Relaxed point defects in Sc7CuO12 (R-3)

Each is one defect in a periodic cell, named by the atoms that it adds and removes. Nearby atoms may have rearranged, and its site needn't be the most stable one. Unless it was free, the lattice is the bulk crystal's, which may come from another functional.

One O vacancy (Cu4O47Sc28, net moment 6 μB), relaxed in r2SCAN:
79
Lattice="0 0 -10.4872 -8.7779 5.0679 -3.4957 0 10.1359 3.4957" pbc="T T T"
O -7.784 6.279 -12.793
Cu -4.418 2.554 -12.189
Sc -6.618 4.746 -11.777
O -8.104 8.128 -11.027
O -1.009 3.651 -9.813
O -7.052 4.911 -9.78
O -5.395 11.275 -9.761
Sc -3.018 4.264 -9.164
O -3.789 6.16 -9.163
O -3.418 8.88 -9.183
Sc -7.409 11.851 -9.189
O -5.842 7.829 -9.072
Sc -7.835 8.135 -9.084
O -8.192 13.749 -9.131
Cu -8.748 5.076 -8.713
Cu -0.006 5.071 -8.727
Sc -0.766 2.099 -8.565
O -4.96 3.969 -8.339
Sc -5.742 5.878 -8.303
Sc -2.208 7.271 -8.329
Sc -5.139 9.677 -8.273
O -7.21 9.942 -8.317
O -2.772 2.328 -8.224
O -7.773 6.501 -7.752
O -1.74 5.248 -7.712
O -3.655 11.103 -7.67
O -6.118 12.853 -7.706
Sc -4.403 2.544 -6.973
O -5.416 6.204 -6.29
O -2.667 7.432 -6.281
O -5.091 9.201 -6.263
Sc -2.184 5.413 -5.733
Sc -7.416 6.779 -5.703
O -8.189 8.682 -5.666
O -1.535 10.334 -5.665
Sc -3.587 10.618 -5.656
O -7.822 11.338 -5.713
Sc -6.562 12.99 -5.675
O -3.479 3.806 -5.622
Cu -4.392 7.607 -5.248
O -0.937 3.695 -4.903
O -7.253 4.854 -4.899
Sc -5.225 4.599 -4.787
O -0.621 6.476 -4.843
Sc -1.375 8.416 -4.787
Sc -6.621 9.8 -4.779
O -5.333 11.427 -4.807
Sc -2.39 2.289 -4.639
O -3.699 6.036 -4.209
O -6.114 7.773 -4.218
O -3.374 9.017 -4.199
O -7.948 13.47 -4.191
Sc -0.025 5.046 -3.504
O -5.113 4.13 -2.775
O -1.013 8.813 -2.795
O -2.721 2.391 -2.716
O -7.073 9.907 -2.749
O -1.567 5.256 -2.191
Sc -3.601 5.578 -2.2
Sc -6.538 7.909 -2.192
Sc -3.008 9.338 -2.195
Sc -7.999 13.108 -2.234
O -3.793 11.245 -2.143
O -5.93 12.861 -2.122
O -2.847 7.426 -1.387
O -0.616 1.448 -1.323
Sc -1.387 3.367 -1.306
O -5.34 6.368 -1.316
Sc -0.778 7.136 -1.316
O -4.997 9.054 -1.318
Sc -5.79 10.957 -1.289
O -1.688 10.47 -0.765
O -3.384 3.964 -0.689
O -7.767 11.524 -0.689
Sc -4.366 7.616 -0.007
Sc -8.764 15.138 -0.04
O -0.838 6.785 0.635
Sc -2.148 10.471 1.295
O -0.962 8.907 2.135
